Relaxed structures from a DFT study of one added water molecule (whole or as two hydroxyls) in amorphous In-Ga oxide (In:Ga = 1:5)

They can include metastable forms and reference structures, such as a clean host or a free molecule. Learned potentials proposed many of the starting structures, and made any amorphous part.

A periodic cell (Ga60H2In12O109), relaxed in r2SCAN:
183
Lattice="12.9771 0 0 0 12.9771 0 0 0 12.9771" pbc="T T T"
O 12.128 2.466 0.032
O 6.519 3.189 0.04
O 4.19 4.354 0.122
O 11.203 5.41 0.11
Ga 2.665 8.235 0.135
Ga 8.339 9.347 0.145
Ga 12.693 4.229 0.15
Ga 11.447 7.358 0.15
O 12.395 9.978 0.215
In 10.884 11.397 0.451
Ga 5.031 5.911 0.631
O 1.67 2.926 0.675
O 2.228 12.638 0.698
O 9.585 2.789 0.771
O 8.376 5.694 0.775
O 3.308 6.661 0.848
Ga 2.517 4.908 0.903
O 9.962 8.145 0.889
O 5.072 12.183 0.906
O 4.107 1.679 1.176
Ga 9.814 4.587 1.151
In 7.379 12.099 1.176
Ga 11.12 1.695 1.401
O 7.473 8.165 1.371
Ga 5.713 2.484 1.537
O 1.931 9.262 1.542
O 9.001 10.633 1.511
O 12.54 7.578 1.705
O 4.733 9.453 1.655
O 7.129 1.24 1.774
O 10.866 12.921 1.933
Ga 8.961 7.049 2.024
Ga 0.028 9.505 2.018
Ga 2.684 2.351 2.113
O 12.893 4.55 2.058
O 5.627 6.365 2.284
Ga 5.947 8.248 2.314
H 12.488 3.732 2.542
O 3.053 4.114 2.535
Ga 1.865 12.412 2.457
O 0.359 11.47 2.562
Ga 3.244 9.678 2.731
O 9.944 5.502 2.786
Ga 4.932 12.269 2.766
O 11.806 2.466 2.91
O 6.159 3.561 2.945
Ga 12.841 6.212 2.922
O 11.297 10.207 2.916
O 6.574 11.465 3.031
Ga 9.52 9.794 3.13
O 1.728 6.338 3.216
O 3.298 11.466 3.205
O 1.912 1.143 3.28
Ga 11.733 12.027 3.456
O 9.059 2.781 3.64
O 9.066 8.046 3.617
O 5.02 0.831 3.715
Ga 5.876 5.184 3.719
In 7.202 1.935 3.916
O 0.666 8.885 4.025
O 6.22 8.486 4.086
Ga 10.627 2.025 4.246
Ga 2.684 5 4.189
O 3.504 8.572 4.171
O 7.442 5.824 4.521
Ga 1.934 7.639 4.529
O 10.793 0.259 4.624
O 8.872 10.654 4.641
In 9.285 4.703 4.704
O 12.313 5.956 4.694
O 1.621 3.629 4.792
O 4.42 5.28 4.812
Ga 7.678 7.644 4.832
Ga 7.201 11.44 4.786
Ga 1.706 1.789 5.044
O 7.482 0.277 5.161
O 12.465 11.593 5.176
Ga 12.821 9.837 5.349
Ga 4.906 9.032 5.405
Ga 4.85 1.007 5.523
O 5.843 2.545 5.546
O 10.875 3.367 5.557
O 5.761 10.681 5.626
In 12.806 4.069 5.777
O 2.201 6.304 5.797
O 11.28 8.858 5.843
O 0.138 1.767 5.957
O 3.069 1.184 6.064
Ga 11.592 7.047 6.076
O 8.402 3.442 6.201
O 10.104 5.974 6.377
O 8.049 8.407 6.407
Ga 11.301 12.622 6.382
O 5.424 7.68 6.586
O 3.603 9.905 6.568
In 9.353 9.911 6.624
In 4.251 6.041 6.842
Ga 8.112 0.437 6.905
O 9.874 0.948 6.984
Ga 6.765 3.189 6.976
O 0.828 9.825 6.951
O 5.066 12.94 7.017
Ga 9.937 2.797 7.238
O 7.955 11.631 7.204
Ga 4.75 11.16 7.303
O 10.738 11.131 7.39
O 12.793 7.071 7.459
O 0.373 4.437 7.705
O 5.784 4.555 7.739
Ga 1.398 6.002 7.747
Ga 2.401 9.233 7.737
Ga 0.13 1.589 7.816
Ga 3.41 0.737 7.94
O 12.446 12.849 7.899
O 7.307 1.703 8.013
O 3.103 4.842 8.052
O 2.58 7.437 8.121
In 6.82 8.31 8.141
O 11.612 2.648 8.191
Ga 9.668 5.795 8.179
In 12.141 9.773 8.194
O 1.845 1.707 8.512
O 8.123 6.634 8.527
O 5.782 10.241 8.541
O 9.163 3.951 8.585
O 4.573 1.941 8.726
O 10.754 8.258 8.745
O 3.312 12.002 8.659
Ga 7.344 11.13 8.872
Ga 4.17 3.709 9
O 8.396 9.639 8.986
Ga 12.133 4.028 9.331
O 11.146 5.617 9.32
Ga 12.19 7.178 9.445
In 6.797 5.379 9.453
O 5.678 7.183 9.504
O 2.955 9.46 9.531
O 0.377 8.75 9.6
Ga 11.866 12.508 9.651
O 0.897 6.209 9.771
In 6.371 1.429 9.895
Ga 2.04 7.827 10.069
O 11.742 10.726 10.114
O 7.427 12.482 10.089
O 5.663 3.815 10.243
O 12.932 1.007 10.254
Ga 1.663 2.14 10.314
Ga 2.941 11.132 10.268
O 10.373 0.35 10.442
Ga 9.173 3.554 10.424
In 9.844 9.08 10.436
O 0.546 3.651 10.533
O 3.086 3.543 10.639
O 10.914 3.236 10.769
Ga 1.899 5.049 10.865
O 8.297 5.119 10.94
O 3.214 6.52 10.879
O 8.098 2.179 11.023
Ga 4.806 7.439 11.051
O 1.256 11.228 11.127
Ga 8.925 12.451 11.174
Ga 11.577 1.599 11.398
O 11.587 7.995 11.387
Ga 0.059 9.643 11.362
O 5.056 1.372 11.593
O 8.365 8.135 11.644
O 2.234 1.03 11.667
O 4.075 11.588 11.653
Ga 4.931 3.222 11.838
O 1.416 8.372 11.834
O 9.504 10.734 11.828
O 4.247 8.828 12.149
Ga 7.903 6.436 12.154
O 6.003 6.487 12.182
Ga 0.983 12.69 12.242
O 12.139 12.894 12.493
O 1.182 5.264 12.633
Ga 3.888 0.275 12.661
O 8.602 0.222 12.825
O 6.864 10.507 12.784
H 1.869 2.335 12.893
Ga 5.029 10.441 12.853
Ga 8.021 2.037 12.96

A periodic cell (Ga60H2In12O109), relaxed in HSE06:
183
Lattice="12.9771 0 0 0 12.9771 0 0 0 12.9771" pbc="T T T"
O 12.117 2.507 0.026
O 6.528 3.159 0.051
O 4.204 4.344 0.11
Ga 12.662 4.269 0.146
O 11.181 5.442 0.129
Ga 2.652 8.227 0.141
Ga 11.422 7.394 0.186
Ga 8.335 9.336 0.177
O 12.416 10.032 0.25
In 10.891 11.42 0.437
Ga 5.009 5.915 0.632
O 1.688 2.911 0.67
O 2.222 12.659 0.706
O 9.584 2.79 0.771
O 8.368 5.698 0.765
O 3.283 6.634 0.826
Ga 2.518 4.864 0.863
O 5.075 12.178 0.903
O 9.946 8.157 0.952
O 4.122 1.67 1.181
Ga 9.794 4.589 1.153
In 7.38 12.088 1.178
Ga 11.136 1.7 1.392
O 7.46 8.159 1.395
Ga 5.729 2.457 1.549
O 9.008 10.638 1.509
O 1.932 9.248 1.559
O 12.538 7.596 1.72
O 4.73 9.441 1.662
O 7.133 1.216 1.797
O 10.892 12.925 1.924
O 12.89 4.572 2.047
Ga 8.935 7.036 2.043
Ga 0.03 9.525 2.032
Ga 2.694 2.341 2.106
O 5.609 6.358 2.283
Ga 5.935 8.239 2.333
H 12.488 3.761 2.526
O 3.039 4.108 2.517
Ga 1.871 12.417 2.463
O 0.375 11.47 2.598
Ga 3.246 9.679 2.736
O 9.891 5.483 2.793
Ga 4.936 12.269 2.759
O 11.793 2.491 2.895
Ga 12.868 6.229 2.921
O 11.302 10.21 2.929
O 6.164 3.54 2.951
O 6.572 11.461 3.026
Ga 9.53 9.778 3.117
O 1.741 6.347 3.232
O 3.305 11.467 3.19
O 1.927 1.146 3.285
Ga 11.738 12.022 3.461
O 9.049 8.043 3.627
O 5.026 0.814 3.727
O 9.047 2.762 3.668
Ga 5.886 5.169 3.703
In 7.204 1.903 3.918
O 6.206 8.462 4.104
O 0.671 8.875 4.063
Ga 10.633 2.029 4.235
Ga 2.69 4.993 4.171
O 3.505 8.59 4.185
O 7.435 5.819 4.523
Ga 1.95 7.643 4.543
O 10.82 0.27 4.618
O 8.864 10.64 4.624
In 9.267 4.685 4.704
O 12.316 5.945 4.677
O 1.621 3.635 4.785
O 4.427 5.249 4.793
Ga 7.673 7.638 4.845
Ga 7.195 11.424 4.778
Ga 1.723 1.8 5.045
O 7.487 0.253 5.168
O 12.453 11.58 5.185
Ga 4.904 9.026 5.426
Ga 12.807 9.827 5.371
Ga 4.852 1.004 5.528
O 5.872 2.52 5.548
O 10.884 3.363 5.548
O 5.764 10.67 5.633
In 12.809 4.064 5.764
O 2.238 6.304 5.798
O 11.259 8.841 5.802
O 0.16 1.773 5.958
Ga 11.579 7.041 6.034
O 3.08 1.206 6.071
O 8.416 3.449 6.217
O 10.097 5.969 6.351
O 8.04 8.42 6.414
Ga 11.3 12.619 6.378
O 5.415 7.671 6.607
O 3.6 9.906 6.584
In 9.373 9.894 6.581
In 4.293 5.999 6.802
Ga 8.117 0.413 6.91
O 9.873 0.941 6.973
Ga 6.782 3.17 6.979
O 0.802 9.834 6.979
O 5.049 12.929 7.013
Ga 9.95 2.785 7.228
O 7.979 11.611 7.222
Ga 4.753 11.153 7.314
O 12.803 7.056 7.399
O 10.734 11.118 7.361
O 0.387 4.449 7.674
O 5.805 4.54 7.733
Ga 1.435 5.995 7.711
Ga 2.388 9.242 7.744
Ga 0.136 1.586 7.81
Ga 3.417 0.732 7.947
O 12.422 12.86 7.906
O 7.307 1.681 8.011
O 3.138 4.854 8.036
Ga 9.645 5.761 8.144
O 2.553 7.455 8.128
O 11.626 2.659 8.174
In 6.828 8.309 8.152
In 12.145 9.848 8.244
O 1.846 1.688 8.516
O 8.108 6.606 8.489
O 5.797 10.238 8.537
O 9.178 3.933 8.58
O 4.582 1.937 8.73
O 10.774 8.309 8.745
O 3.318 12.005 8.676
Ga 7.361 11.111 8.882
Ga 4.165 3.701 9.005
O 8.379 9.611 9.043
Ga 12.136 4.045 9.305
O 11.146 5.634 9.262
Ga 12.215 7.176 9.284
In 6.781 5.386 9.445
O 5.71 7.198 9.538
O 2.926 9.469 9.537
O 0.349 8.739 9.608
O 0.889 6.206 9.738
Ga 11.861 12.547 9.67
In 6.377 1.414 9.892
Ga 2.018 7.829 10.063
O 11.758 10.772 10.126
O 7.44 12.48 10.083
O 5.649 3.833 10.244
O 12.927 1.031 10.25
Ga 1.665 2.146 10.31
Ga 2.927 11.135 10.28
Ga 9.167 3.565 10.417
O 10.371 0.38 10.465
O 0.541 3.654 10.496
In 9.853 9.073 10.46
O 3.068 3.55 10.614
O 10.911 3.265 10.757
Ga 1.882 5.051 10.835
O 8.28 5.13 10.922
O 3.198 6.527 10.863
O 8.088 2.196 11.017
Ga 4.789 7.437 11.057
O 1.252 11.223 11.149
Ga 8.93 12.457 11.177
Ga 11.587 1.638 11.393
Ga 0.035 9.618 11.391
O 11.565 8.1 11.464
O 5.056 1.372 11.582
O 2.228 1.033 11.665
O 8.394 8.129 11.683
O 4.069 11.582 11.664
Ga 4.964 3.215 11.843
O 1.411 8.368 11.837
O 9.521 10.758 11.829
Ga 7.886 6.435 12.15
O 5.989 6.497 12.195
O 4.235 8.823 12.162
Ga 0.983 12.69 12.249
O 12.146 12.934 12.499
O 1.177 5.237 12.608
Ga 3.888 0.272 12.658
O 8.571 0.224 12.82
O 6.864 10.495 12.804
H 1.874 2.32 12.889
Ga 5.028 10.435 12.858
Ga 8.033 2.033 12.951

A periodic cell (Ga60H2In12O109), relaxed in r2SCAN:
183
Lattice="12.9771 0 0 0 12.9771 0 0 0 12.9771" pbc="T T T"
Ga 7.945 1.998 0.065
O 6.497 3.216 0.067
O 11.28 5.287 0.145
Ga 11.481 7.217 0.12
Ga 2.666 8.19 0.101
Ga 8.341 9.326 0.126
O 12.38 9.999 0.113
O 4.203 4.335 0.183
O 12.004 2.377 0.29
Ga 12.867 4.077 0.402
In 10.853 11.374 0.467
O 1.582 3.126 0.661
Ga 5.009 5.922 0.661
O 2.214 12.675 0.691
O 8.405 5.661 0.779
O 9.471 2.742 0.948
Ga 2.494 4.859 0.942
O 3.297 6.643 0.865
O 10.029 8.039 0.896
O 5.055 12.178 0.884
Ga 9.845 4.545 1.121
O 4.035 1.652 1.181
In 7.348 12.061 1.169
O 7.518 8.131 1.37
Ga 5.596 2.549 1.534
O 12.681 7.678 1.531
O 1.992 9.3 1.48
O 9.002 10.576 1.506
O 7.014 1.229 1.734
Ga 10.957 1.693 1.676
O 4.788 9.457 1.66
Ga 0.076 9.558 1.847
Ga 2.516 2.326 1.987
Ga 8.997 6.989 2.038
O 10.816 12.854 1.994
O 12.915 4.715 2.208
O 5.622 6.384 2.313
Ga 5.997 8.251 2.328
O 0.334 11.443 2.394
Ga 1.841 12.395 2.441
O 3.086 4.011 2.607
Ga 3.285 9.68 2.707
Ga 4.895 12.328 2.731
O 9.905 5.373 2.814
Ga 0.091 6.471 2.817
O 6.176 3.572 2.936
O 11.338 10.13 2.92
O 6.535 11.508 3.02
Ga 9.553 9.73 3.1
O 1.912 6.329 3.234
O 3.287 11.476 3.187
O 1.818 1.123 3.26
O 11.669 2.186 3.292
Ga 11.767 11.936 3.434
O 9.125 7.991 3.622
O 5.008 0.846 3.749
Ga 5.879 5.183 3.728
In 7.114 1.867 3.863
O 9.024 2.589 3.868
O 0.775 8.748 3.984
In 12.402 3.966 4.084
O 6.316 8.554 4.087
Ga 2.696 4.892 4.218
O 3.611 8.619 4.175
O 7.432 5.857 4.523
O 12.322 6.086 4.488
Ga 2.109 7.613 4.553
O 8.862 10.626 4.569
Ga 10.417 1.741 4.75
In 9.223 4.661 4.709
Ga 7.225 11.47 4.731
O 1.423 3.568 4.817
O 4.437 5.2 4.847
O 10.835 12.912 4.766
Ga 7.735 7.664 4.865
O 12.867 11.507 5.018
Ga 1.563 1.683 5.051
O 7.544 0.269 5.16
Ga 12.95 9.717 5.297
Ga 5.007 9.078 5.415
Ga 4.78 1.095 5.544
O 10.962 3.477 5.546
O 5.884 2.554 5.561
O 5.877 10.71 5.693
O 2.293 6.274 5.813
O 11.428 8.774 5.893
O 0.071 1.293 6.027
Ga 11.681 6.923 6.025
O 3.011 1.321 6.092
O 8.407 3.69 6.34
H 1.068 3.984 6.255
Ga 11.881 12.49 6.3
O 10.156 5.979 6.449
O 8.153 8.468 6.42
In 9.406 10.05 6.547
O 5.518 7.695 6.57
O 3.687 9.937 6.569
O 9.898 1.333 6.696
In 4.361 6.036 6.841
Ga 8.23 0.559 6.868
O 0.889 9.722 6.94
O 5.01 0.019 7.002
Ga 6.78 3.22 6.994
H 12.757 4.094 7.233
O 0.742 4.255 7.171
O 11.004 11.057 7.208
Ga 10.009 3.107 7.269
Ga 4.796 11.214 7.319
O 8.197 11.771 7.293
O 12.82 6.855 7.473
O 5.811 4.595 7.747
Ga 1.51 6.015 7.688
Ga 2.485 9.258 7.729
Ga 0.1 1.61 7.9
Ga 3.359 0.782 7.971
O 7.334 1.73 8.027
O 3.134 4.856 8.017
O 2.664 7.459 8.111
In 6.898 8.352 8.146
In 12.128 9.526 8.097
O 12.44 12.867 8.07
O 11.771 2.924 8.212
Ga 9.811 6.05 8.285
O 5.885 10.299 8.517
O 1.806 1.753 8.592
O 8.162 6.692 8.594
O 3.317 12.026 8.65
O 4.558 1.978 8.727
O 9.246 4.035 8.717
O 10.743 7.991 8.775
Ga 7.449 11.174 8.862
O 8.511 9.683 8.968
Ga 4.116 3.733 9.058
In 6.819 5.411 9.441
O 11.208 5.537 9.496
O 5.713 7.233 9.505
O 2.965 9.489 9.527
Ga 12.277 7.054 9.579
O 0.389 8.651 9.562
O 0.994 6.1 9.691
Ga 11.877 3.865 9.821
Ga 11.891 12.413 9.783
In 6.328 1.392 9.882
Ga 2.11 7.808 10.029
O 11.695 10.574 10.055
O 7.396 12.468 10.138
O 5.61 3.896 10.255
Ga 2.92 11.172 10.259
O 12.859 1.044 10.367
Ga 1.628 2.127 10.441
In 9.893 9.038 10.435
O 10.37 0.247 10.533
Ga 9.026 3.499 10.482
O 0.482 3.624 10.71
O 3.027 3.55 10.668
O 3.246 6.516 10.886
O 10.719 3.045 11.003
Ga 1.865 5.053 10.977
O 8.238 5.096 10.988
O 1.193 11.206 11.048
O 7.994 2.118 11.08
Ga 4.837 7.438 11.058
Ga 8.883 12.405 11.226
Ga 0.061 9.601 11.308
O 11.627 7.894 11.372
O 2.323 0.79 11.47
O 5.059 1.397 11.598
Ga 11.54 1.451 11.646
O 8.395 8.108 11.643
O 4.065 11.562 11.651
O 1.441 8.364 11.778
Ga 4.947 3.248 11.853
O 9.486 10.683 11.851
Ga 7.888 6.431 12.191
O 6 6.501 12.223
O 4.253 8.812 12.155
Ga 1.01 12.641 12.23
O 12.162 12.788 12.511
Ga 3.87 0.284 12.624
O 1.142 5.391 12.681
Ga 5.017 10.426 12.845
O 6.858 10.481 12.777
O 8.611 0.193 12.88

A periodic cell (Ga60H2In12O109), relaxed in HSE06:
183
Lattice="12.9771 0 0 0 12.9771 0 0 0 12.9771" pbc="T T T"
Ga 7.947 1.995 0.065
O 6.496 3.197 0.079
Ga 11.475 7.223 0.129
Ga 2.661 8.188 0.105
Ga 8.335 9.322 0.137
O 12.38 10.017 0.111
O 4.207 4.337 0.167
O 11.277 5.294 0.164
O 11.992 2.397 0.276
Ga 12.863 4.089 0.422
In 10.858 11.383 0.45
O 1.568 3.125 0.683
Ga 4.997 5.925 0.658
O 2.212 12.686 0.693
O 8.412 5.667 0.76
O 9.471 2.741 0.944
Ga 2.498 4.841 0.923
O 3.285 6.633 0.859
O 10.028 8.038 0.914
O 5.058 12.181 0.885
Ga 9.837 4.546 1.123
O 4.036 1.657 1.179
In 7.345 12.055 1.168
O 7.516 8.134 1.384
Ga 5.604 2.527 1.546
O 12.674 7.685 1.543
O 1.99 9.285 1.496
O 9.005 10.581 1.496
O 7.018 1.219 1.747
Ga 10.966 1.693 1.662
O 4.788 9.452 1.668
Ga 0.072 9.564 1.835
Ga 2.521 2.325 1.989
Ga 8.989 6.985 2.037
O 10.836 12.854 1.974
O 12.909 4.735 2.218
O 5.619 6.379 2.307
Ga 5.994 8.246 2.337
O 0.345 11.436 2.405
Ga 1.845 12.397 2.439
O 3.086 4.011 2.596
Ga 3.286 9.678 2.712
Ga 4.9 12.323 2.73
O 9.866 5.367 2.815
Ga 0.094 6.487 2.836
O 6.17 3.555 2.944
O 11.335 10.133 2.902
O 6.539 11.51 3.015
Ga 9.554 9.725 3.083
O 3.291 11.475 3.172
O 1.827 1.121 3.262
O 11.653 2.21 3.273
O 1.911 6.327 3.255
Ga 11.77 11.925 3.426
O 9.113 7.996 3.617
Ga 5.885 5.176 3.715
O 5.014 0.833 3.754
In 7.113 1.851 3.869
O 9.007 2.585 3.881
O 0.772 8.721 4.026
In 12.406 3.971 4.081
O 6.302 8.53 4.098
Ga 2.697 4.884 4.206
O 3.607 8.631 4.186
O 7.43 5.854 4.522
O 12.313 6.08 4.492
Ga 2.122 7.607 4.569
O 8.859 10.619 4.554
Ga 10.415 1.745 4.732
In 9.212 4.65 4.706
Ga 7.221 11.46 4.727
O 10.858 12.926 4.749
O 1.419 3.567 4.804
O 4.441 5.18 4.831
Ga 7.736 7.662 4.865
O 12.851 11.485 5.015
Ga 1.573 1.688 5.053
O 7.546 0.254 5.162
Ga 12.944 9.703 5.321
Ga 5.004 9.069 5.432
Ga 4.782 1.097 5.544
O 10.96 3.472 5.522
O 5.904 2.537 5.566
O 5.868 10.706 5.682
O 2.324 6.277 5.825
O 11.42 8.761 5.893
O 0.096 1.272 6.032
Ga 11.68 6.915 6.036
O 3.022 1.34 6.093
O 8.419 3.696 6.346
H 1.076 3.994 6.255
Ga 11.883 12.484 6.287
O 8.144 8.483 6.414
O 10.16 5.965 6.452
In 9.421 10.039 6.512
O 5.505 7.687 6.59
O 3.683 9.934 6.583
O 9.896 1.334 6.68
In 4.384 6.002 6.811
Ga 8.239 0.546 6.866
O 4.994 0.013 6.994
Ga 6.797 3.21 6.995
O 0.873 9.741 6.967
Ga 10.03 3.102 7.245
O 0.774 4.278 7.164
O 11.005 11.043 7.183
H 12.813 4.038 7.304
Ga 4.795 11.211 7.318
O 8.222 11.759 7.294
O 12.823 6.857 7.476
O 5.834 4.588 7.74
Ga 1.522 6.031 7.691
Ga 2.473 9.271 7.742
Ga 0.104 1.59 7.902
Ga 3.37 0.783 7.971
O 7.336 1.714 8.024
O 3.167 4.884 8.033
O 2.638 7.481 8.129
In 6.908 8.351 8.148
In 12.121 9.551 8.122
O 12.395 12.875 8.064
O 11.81 2.95 8.179
Ga 9.791 5.997 8.277
O 5.898 10.302 8.497
O 1.806 1.733 8.591
O 8.155 6.671 8.569
O 4.566 1.979 8.734
O 9.283 4.019 8.707
O 3.325 12.034 8.661
O 10.753 8.027 8.785
Ga 7.46 11.164 8.854
O 8.491 9.666 9.004
Ga 4.109 3.73 9.07
In 6.793 5.429 9.434
O 11.201 5.55 9.487
O 5.743 7.259 9.536
O 2.953 9.501 9.536
Ga 12.271 7.065 9.553
O 0.379 8.66 9.577
O 0.986 6.109 9.691
Ga 11.869 3.876 9.804
Ga 11.874 12.427 9.785
In 6.333 1.38 9.878
Ga 2.099 7.816 10.032
O 11.702 10.596 10.057
O 7.406 12.467 10.122
O 12.849 1.047 10.349
O 5.592 3.924 10.261
Ga 2.92 11.179 10.265
Ga 1.626 2.132 10.432
In 9.893 9.034 10.446
Ga 9.02 3.504 10.472
O 10.365 0.254 10.552
O 0.475 3.623 10.679
O 3.007 3.556 10.653
O 3.239 6.532 10.886
O 10.714 3.047 10.977
Ga 1.852 5.053 10.963
O 8.222 5.103 10.961
O 7.978 2.137 11.075
Ga 4.828 7.444 11.066
O 1.201 11.209 11.063
Ga 8.878 12.402 11.226
Ga 0.063 9.605 11.31
O 11.617 7.904 11.385
O 2.31 0.806 11.48
O 5.055 1.403 11.585
Ga 11.548 1.466 11.634
O 8.411 8.107 11.662
O 4.063 11.567 11.659
O 1.439 8.371 11.786
O 9.494 10.693 11.849
Ga 4.971 3.248 11.857
Ga 7.88 6.429 12.178
O 5.995 6.513 12.233
O 4.248 8.816 12.168
Ga 1.013 12.644 12.233
O 12.169 12.807 12.507
Ga 3.867 0.29 12.62
O 1.144 5.369 12.672
Ga 5.015 10.429 12.85
O 6.855 10.478 12.789
O 8.575 0.192 12.871
